Relaxed crystal structures

Sr3Ni2O5 (Immm), relaxed in r2SCAN:
{"group": "Immm", "cell": {"a": 3.562, "b": 3.787, "c": 20.059}, "sites": [["Sr", "2a", 0, 0, 0], ["Sr", "4i", 0, 0, 0.1846], ["Ni", "4i", 0, 0, 0.4043], ["O", "2c", 0.5, 0.5, 0], ["O", "4i", 0, 0, 0.3104], ["O", "4j", 0.5, 0, 0.095]]}

Na8Cu5O10 (Cm), relaxed in r2SCAN:
{"group": "Cm", "cell": {"a": 8.219, "b": 13.892, "c": 5.648, "beta": 111.67}, "sites": [["Na", "2a", 0, 0, 0], ["Na", "2a", 0.4305, 0, 0.9373], ["Na", "4b", 0.1119, 0.1337, 0.6834], ["Na", "4b", 0.1728, 0.3881, 0.7212], ["Na", "4b", 0.4386, 0.2195, 0.94], ["Cu", "2a", 0.323, 0, 0.364], ["Cu", "4b", 0.2912, 0.4006, 0.304], ["Cu", "4b", 0.2991, 0.1989, 0.3342], ["O", "2a", 0.7342, 0, 0.0511], ["O", "2a", 0.8732, 0, 0.56], ["O", "4b", 0.2361, 0.29, 0.08], ["O", "4b", 0.263, 0.0996, 0.1064], ["O", "4b", 0.3391, 0.2994, 0.5553], ["O", "4b", 0.3648, 0.108, 0.5936]]}

InSbO4 (P21/c), no spin, relaxed in r2SCAN:
{"group": "P2_1/c", "cell": {"a": 5.755, "b": 4.801, "c": 5.692, "beta": 111.23}, "sites": [["In", "2a", 0, 0, 0], ["Sb", "2d", 0.5, 0, 0.5], ["O", "4e", 0.1711, 0.1714, 0.3686], ["O", "4e", 0.3631, 0.7141, 0.6737]]}

InSbO4 (P2/c), no spin, relaxed in r2SCAN:
{"group": "P2/c", "cell": {"a": 4.816, "b": 5.763, "c": 5.229, "beta": 92.94}, "sites": [["In", "2f", 0.5, 0.67, 0.25], ["Sb", "2e", 0, 0.161, 0.25], ["O", "4g", 0.2177, 0.9003, 0.4369], ["O", "4g", 0.2589, 0.3812, 0.4042]]}
